Relaxed structures from a DFT study of CH3CCHC(CH3)O adsorbed on Al-terminated θ-CuAl2(001)

They can include metastable forms and reference structures, such as a clean host or a free molecule. Learned potentials proposed many of the starting structures, and made any amorphous part.

A slab (Al64C5Cu24H7O), relaxed in rev-vdW-DF2 with the first 48 atoms held:
101
Lattice="12.0884 0 0 0 12.0884 0 0 0 25" pbc="T T F"
Al 3.979 0.957 6
Al 10.023 0.957 6
Al 0.957 2.065 6
Al 7.001 2.065 6
Al 5.088 3.979 6
Al 11.132 3.979 6
Al 2.065 5.088 6
Al 8.11 5.088 6
Al 3.979 7.001 6
Al 10.023 7.001 6
Al 0.957 8.11 6
Al 7.001 8.11 6
Al 5.088 10.023 6
Al 11.132 10.023 6
Al 2.065 11.132 6
Al 8.11 11.132 6
Cu 0 0 7.218
Cu 6.044 0 7.218
Cu 3.022 3.022 7.218
Cu 9.066 3.022 7.218
Cu 0 6.044 7.218
Cu 6.044 6.044 7.218
Cu 3.022 9.066 7.218
Cu 9.066 9.066 7.218
Al 2.065 0.957 8.435
Al 8.11 0.957 8.435
Al 5.088 2.065 8.435
Al 11.132 2.065 8.435
Al 0.957 3.979 8.435
Al 7.001 3.979 8.435
Al 3.979 5.088 8.435
Al 10.023 5.088 8.435
Al 2.065 7.001 8.435
Al 8.11 7.001 8.435
Al 5.088 8.11 8.435
Al 11.132 8.11 8.435
Al 0.957 10.023 8.435
Al 7.001 10.023 8.435
Al 3.979 11.132 8.435
Al 10.023 11.132 8.435
Cu 0 0 9.653
Cu 6.044 0 9.653
Cu 3.022 3.022 9.653
Cu 9.066 3.022 9.653
Cu 0 6.044 9.653
Cu 6.044 6.044 9.653
Cu 3.022 9.066 9.653
Cu 9.066 9.066 9.653
Al 3.945 0.92 10.743
Al 9.991 0.954 10.801
Al 0.925 2.084 10.807
Al 11.125 3.972 10.829
Al 2.083 5.076 10.8
Al 8.117 5.09 10.803
Al 3.974 6.972 10.786
Al 10.024 6.989 10.817
Al 6.99 8.133 10.796
Al 5.094 10.006 10.81
Al 11.14 10.009 10.836
Al 2.048 11.11 10.816
Al 8.106 11.155 10.817
Al 6.972 2.07 10.918
Al 5.085 3.973 10.874
Al 0.965 8.092 10.874
Cu 6.035 0.008 12.139
Cu 3.017 3.02 12.121
Cu 9.018 3.016 12.149
Cu 6.055 6.069 12.061
Cu 3.011 8.997 12.148
Cu 9.071 9.079 12.121
Cu 12.05 12.077 12.118
Cu 0.047 6.037 12.152
Al 2.003 0.918 13.089
Al 11.105 2.064 13.128
Al 0.902 3.915 13.108
Al 6.997 4.031 13.146
Al 10.001 5.125 13.112
Al 2.359 6.688 13.072
Al 8.136 6.981 13.079
Al 5.114 8.096 13.12
Al 11.158 8.13 13.12
Al 0.915 9.989 13.127
Al 6.966 9.977 13.097
Al 3.896 11.101 13.062
Al 9.868 11.275 13.057
Al 4.677 1.691 13.291
Al 8.026 1.041 13.395
Al 4.281 4.819 13.451
C 5.675 3.919 14.684
O 7.392 1.484 15.049
C 5.272 2.557 15.202
C 6.173 1.523 15.519
H 6.347 5.836 15.542
H 4.347 2.518 15.803
H 5.962 11.506 15.846
C 6.109 4.809 15.869
C 5.771 0.364 16.38
H 7 4.407 16.384
H 5.302 4.882 16.622
H 4.718 0.412 16.684
H 6.409 0.358 17.278

A slab (Al64C5Cu24H7O), relaxed in rev-vdW-DF2 with the first 48 atoms held:
101
Lattice="12.0884 0 0 0 12.0884 0 0 0 25" pbc="T T F"
Al 3.979 0.957 6
Al 10.023 0.957 6
Al 0.957 2.065 6
Al 7.001 2.065 6
Al 5.088 3.979 6
Al 11.132 3.979 6
Al 2.065 5.088 6
Al 8.11 5.088 6
Al 3.979 7.001 6
Al 10.023 7.001 6
Al 0.957 8.11 6
Al 7.001 8.11 6
Al 5.088 10.023 6
Al 11.132 10.023 6
Al 2.065 11.132 6
Al 8.11 11.132 6
Cu 0 0 7.218
Cu 6.044 0 7.218
Cu 3.022 3.022 7.218
Cu 9.066 3.022 7.218
Cu 0 6.044 7.218
Cu 6.044 6.044 7.218
Cu 3.022 9.066 7.218
Cu 9.066 9.066 7.218
Al 2.065 0.957 8.435
Al 8.11 0.957 8.435
Al 5.088 2.065 8.435
Al 11.132 2.065 8.435
Al 0.957 3.979 8.435
Al 7.001 3.979 8.435
Al 3.979 5.088 8.435
Al 10.023 5.088 8.435
Al 2.065 7.001 8.435
Al 8.11 7.001 8.435
Al 5.088 8.11 8.435
Al 11.132 8.11 8.435
Al 0.957 10.023 8.435
Al 7.001 10.023 8.435
Al 3.979 11.132 8.435
Al 10.023 11.132 8.435
Cu 0 0 9.653
Cu 6.044 0 9.653
Cu 3.022 3.022 9.653
Cu 9.066 3.022 9.653
Cu 0 6.044 9.653
Cu 6.044 6.044 9.653
Cu 3.022 9.066 9.653
Cu 9.066 9.066 9.653
Al 3.97 0.927 10.808
Al 10.005 0.916 10.797
Al 0.955 2.055 10.839
Al 6.957 2.113 10.754
Al 5.08 4 10.831
Al 11.146 3.963 10.817
Al 2.081 5.104 10.806
Al 8.109 5.101 10.817
Al 3.987 7.003 10.849
Al 9.987 6.997 10.801
Al 7.01 8.127 10.811
Al 0.919 8.168 10.771
Al 5.122 10.015 10.796
Al 2.068 11.135 10.816
Al 11.068 10.096 10.926
Al 8.1 11.095 10.878
Cu 3.03 3.009 12.123
Cu 9.084 3.023 12.127
Cu 12.075 6.037 12.097
Cu 6.033 6.064 12.139
Cu 3.073 9.047 12.106
Cu 9.076 9.107 12.146
Cu 6.072 12.076 12.107
Cu 12.059 12.077 12.204
Al 8.18 0.933 12.93
Al 11.204 8.125 13.03
Al 2.161 0.876 13.09
Al 5.14 2.096 13.073
Al 11.223 2.155 13.078
Al 0.977 4 13.125
Al 6.98 3.96 13.109
Al 3.907 5.136 13.103
Al 9.95 5.171 13.082
Al 2.05 6.998 13.091
Al 8.095 7.048 13.15
Al 5.257 8.268 13.07
Al 1.027 9.953 13.092
Al 4.025 11.101 13.13
Al 7.108 10.116 13.459
Al 10.432 10.902 13.721
O 8.95 12.006 14.229
C 8.043 11.126 15.048
H 6.487 0.549 15.331
C 10.226 10.029 15.496
H 11.503 8.289 15.784
C 8.932 10.238 15.833
C 7.162 11.998 15.923
C 11.12 9.168 16.337
H 7.777 0.557 16.574
H 6.535 11.36 16.565
H 12.019 9.721 16.661
H 8.464 9.757 16.707
H 10.606 8.794 17.239

A slab (Al64C5Cu24H7O), relaxed in rev-vdW-DF2 with the first 48 atoms held:
101
Lattice="12.0884 0 0 0 12.0884 0 0 0 25" pbc="T T F"
Al 3.979 0.957 6
Al 10.023 0.957 6
Al 0.957 2.065 6
Al 7.001 2.065 6
Al 5.088 3.979 6
Al 11.132 3.979 6
Al 2.065 5.088 6
Al 8.11 5.088 6
Al 3.979 7.001 6
Al 10.023 7.001 6
Al 0.957 8.11 6
Al 7.001 8.11 6
Al 5.088 10.023 6
Al 11.132 10.023 6
Al 2.065 11.132 6
Al 8.11 11.132 6
Cu 0 0 7.218
Cu 6.044 0 7.218
Cu 3.022 3.022 7.218
Cu 9.066 3.022 7.218
Cu 0 6.044 7.218
Cu 6.044 6.044 7.218
Cu 3.022 9.066 7.218
Cu 9.066 9.066 7.218
Al 2.065 0.957 8.435
Al 8.11 0.957 8.435
Al 5.088 2.065 8.435
Al 11.132 2.065 8.435
Al 0.957 3.979 8.435
Al 7.001 3.979 8.435
Al 3.979 5.088 8.435
Al 10.023 5.088 8.435
Al 2.065 7.001 8.435
Al 8.11 7.001 8.435
Al 5.088 8.11 8.435
Al 11.132 8.11 8.435
Al 0.957 10.023 8.435
Al 7.001 10.023 8.435
Al 3.979 11.132 8.435
Al 10.023 11.132 8.435
Cu 0 0 9.653
Cu 6.044 0 9.653
Cu 3.022 3.022 9.653
Cu 9.066 3.022 9.653
Cu 0 6.044 9.653
Cu 6.044 6.044 9.653
Cu 3.022 9.066 9.653
Cu 9.066 9.066 9.653
Al 3.966 0.937 10.782
Al 10.013 0.96 10.849
Al 0.95 2.107 10.806
Al 6.969 2.092 10.817
Al 11.147 3.995 10.828
Al 8.116 5.092 10.816
Al 3.959 6.992 10.822
Al 10.006 6.986 10.804
Al 0.949 8.107 10.789
Al 6.972 8.1 10.806
Al 5.082 9.993 10.801
Al 11.127 10.02 10.818
Al 2.078 11.145 10.789
Al 5.034 4.019 10.882
Al 2.089 5.112 10.873
Al 8.115 11.135 10.853
Cu 12.078 0.054 12.126
Cu 3.05 3.05 12.103
Cu 9.083 3.027 12.146
Cu 6.036 6 12.102
Cu 2.983 9.056 12.1
Cu 9.013 9.078 12.136
Cu 6.055 12.028 12.122
Cu 0.034 6.051 12.157
Al 2.132 0.923 13.053
Al 8.13 0.927 13.111
Al 5.121 2.006 13.079
Al 11.302 2.255 13.081
Al 6.968 3.917 13.117
Al 9.974 5.143 13.112
Al 8.087 6.992 13.127
Al 11.059 8.158 13.103
Al 6.766 9.793 13.071
Al 0.886 10.08 13.069
Al 3.968 11.117 13.116
Al 9.989 11.173 13.122
Al 1.118 4.083 13.29
Al 4.892 7.908 13.253
Al 1.6 7.457 13.416
Al 4.295 4.825 13.689
O 4.045 6.638 14.333
C 2.759 6.845 15.023
C 2.973 4.378 15.16
H 2.806 2.205 15.287
C 2.337 5.531 15.54
H 3.191 8.878 15.68
C 2.749 3.105 15.927
C 2.913 7.901 16.108
H 1.532 5.54 16.291
H 1.781 3.084 16.457
H 1.964 8.031 16.649
H 3.548 2.991 16.679
H 3.692 7.602 16.831

A slab (Al64C5Cu24H7O), relaxed in rev-vdW-DF2 with the first 48 atoms held:
101
Lattice="12.0884 0 0 0 12.0884 0 0 0 25" pbc="T T F"
Al 3.979 0.957 6
Al 10.023 0.957 6
Al 0.957 2.065 6
Al 7.001 2.065 6
Al 5.088 3.979 6
Al 11.132 3.979 6
Al 2.065 5.088 6
Al 8.11 5.088 6
Al 3.979 7.001 6
Al 10.023 7.001 6
Al 0.957 8.11 6
Al 7.001 8.11 6
Al 5.088 10.023 6
Al 11.132 10.023 6
Al 2.065 11.132 6
Al 8.11 11.132 6
Cu 0 0 7.218
Cu 6.044 0 7.218
Cu 3.022 3.022 7.218
Cu 9.066 3.022 7.218
Cu 0 6.044 7.218
Cu 6.044 6.044 7.218
Cu 3.022 9.066 7.218
Cu 9.066 9.066 7.218
Al 2.065 0.957 8.435
Al 8.11 0.957 8.435
Al 5.088 2.065 8.435
Al 11.132 2.065 8.435
Al 0.957 3.979 8.435
Al 7.001 3.979 8.435
Al 3.979 5.088 8.435
Al 10.023 5.088 8.435
Al 2.065 7.001 8.435
Al 8.11 7.001 8.435
Al 5.088 8.11 8.435
Al 11.132 8.11 8.435
Al 0.957 10.023 8.435
Al 7.001 10.023 8.435
Al 3.979 11.132 8.435
Al 10.023 11.132 8.435
Cu 0 0 9.653
Cu 6.044 0 9.653
Cu 3.022 3.022 9.653
Cu 9.066 3.022 9.653
Cu 0 6.044 9.653
Cu 6.044 6.044 9.653
Cu 3.022 9.066 9.653
Cu 9.066 9.066 9.653
Al 3.97 0.951 10.81
Al 10.023 0.955 10.85
Al 0.965 2.089 10.798
Al 6.996 2.067 10.81
Al 5.083 3.978 10.799
Al 11.176 3.984 10.797
Al 8.136 5.109 10.796
Al 3.957 6.982 10.828
Al 10.031 6.994 10.825
Al 0.924 8.138 10.766
Al 6.972 8.098 10.804
Al 5.086 9.999 10.796
Al 11.11 10.034 10.826
Al 2.072 11.168 10.799
Al 2.089 5.083 10.926
Al 8.111 11.127 10.862
Cu 12.074 0.029 12.127
Cu 3.042 3.031 12.136
Cu 9.114 3.015 12.121
Cu 6.01 6.02 12.119
Cu 2.987 9.111 12.06
Cu 6.056 12.025 12.142
Cu 0.076 6.052 12.162
Cu 9.013 9.056 12.153
Al 11.354 2.281 13.033
Al 8.147 0.927 13.121
Al 2.061 0.959 13.13
Al 5.156 1.997 13.1
Al 7.054 3.933 13.071
Al 10.054 5.1 13.112
Al 8.146 6.923 13.088
Al 11.141 8.146 13.115
Al 6.737 9.749 13.073
Al 0.907 10.019 13.085
Al 3.925 11.168 13.103
Al 9.986 11.154 13.128
Al 2.006 7.174 13.206
Al 4.805 7.909 13.303
Al 4.393 4.611 13.445
Al 1.175 4.109 13.463
O 3.462 7.027 14.36
C 3.821 5.711 15.077
C 1.496 4.703 15.354
H 5.863 6.404 15.475
C 2.617 5.277 15.842
H 11.529 5.029 15.953
C 4.969 6.048 16.013
H 0.039 3.412 16.309
C 0.336 4.474 16.291
H 5.262 5.148 16.577
H 4.666 6.826 16.737
H 2.654 5.522 16.92
H 0.562 4.795 17.322

A slab (Al64C5Cu24H7O), relaxed in rev-vdW-DF2 with the first 48 atoms held:
101
Lattice="12.0884 0 0 0 12.0884 0 0 0 25" pbc="T T F"
Al 3.979 0.957 6
Al 10.023 0.957 6
Al 0.957 2.065 6
Al 7.001 2.065 6
Al 5.088 3.979 6
Al 11.132 3.979 6
Al 2.065 5.088 6
Al 8.11 5.088 6
Al 3.979 7.001 6
Al 10.023 7.001 6
Al 0.957 8.11 6
Al 7.001 8.11 6
Al 5.088 10.023 6
Al 11.132 10.023 6
Al 2.065 11.132 6
Al 8.11 11.132 6
Cu 0 0 7.218
Cu 6.044 0 7.218
Cu 3.022 3.022 7.218
Cu 9.066 3.022 7.218
Cu 0 6.044 7.218
Cu 6.044 6.044 7.218
Cu 3.022 9.066 7.218
Cu 9.066 9.066 7.218
Al 2.065 0.957 8.435
Al 8.11 0.957 8.435
Al 5.088 2.065 8.435
Al 11.132 2.065 8.435
Al 0.957 3.979 8.435
Al 7.001 3.979 8.435
Al 3.979 5.088 8.435
Al 10.023 5.088 8.435
Al 2.065 7.001 8.435
Al 8.11 7.001 8.435
Al 5.088 8.11 8.435
Al 11.132 8.11 8.435
Al 0.957 10.023 8.435
Al 7.001 10.023 8.435
Al 3.979 11.132 8.435
Al 10.023 11.132 8.435
Cu 0 0 9.653
Cu 6.044 0 9.653
Cu 3.022 3.022 9.653
Cu 9.066 3.022 9.653
Cu 0 6.044 9.653
Cu 6.044 6.044 9.653
Cu 3.022 9.066 9.653
Cu 9.066 9.066 9.653
Al 3.943 0.909 10.79
Al 10.015 0.933 10.801
Al 0.932 2.067 10.8
Al 5.113 3.959 10.801
Al 11.142 3.969 10.811
Al 2.089 5.099 10.805
Al 8.137 5.106 10.822
Al 3.986 7.007 10.823
Al 10.031 7.008 10.794
Al 0.93 8.137 10.845
Al 6.985 8.146 10.807
Al 5.075 10.027 10.834
Al 8.124 11.142 10.801
Al 7.011 2.059 10.853
Al 11.138 10.018 10.901
Al 2.011 11.077 10.901
Cu 6.07 0.013 12.127
Cu 3.018 3.022 12.098
Cu 9.062 3.024 12.135
Cu 0.029 6.049 12.117
Cu 6.072 6.061 12.118
Cu 9.076 9.106 12.113
Cu 12.083 12.052 12.11
Cu 2.986 9.08 12.194
Al 2.193 6.883 13.036
Al 8.267 0.817 13.073
Al 2.072 0.976 13.107
Al 5.084 2.082 13.094
Al 11.146 2.062 13.085
Al 0.919 3.924 13.086
Al 6.944 3.939 13.091
Al 4.035 5.047 13.13
Al 10.009 5.127 13.092
Al 8.149 7.002 13.089
Al 5.153 8.165 13.098
Al 7.008 10.035 13.126
Al 3.963 11.224 13.094
Al 11.008 7.982 13.164
Al 10.126 11.06 13.364
Al 1.129 10.169 13.53
C 11.874 9.012 14.584
O 1.039 11.358 15.075
C 11.104 10.188 15.169
H 1.024 7.337 15.331
C 11.929 11.264 15.578
C 0.455 8.207 15.714
H 10.22 10.002 15.804
H 11.64 1.246 16.022
H 1.161 8.816 16.308
H 11.791 7.801 16.415
C 11.493 0.263 16.502
H 10.442 0.151 16.797
H 0.04 0.25 17.402
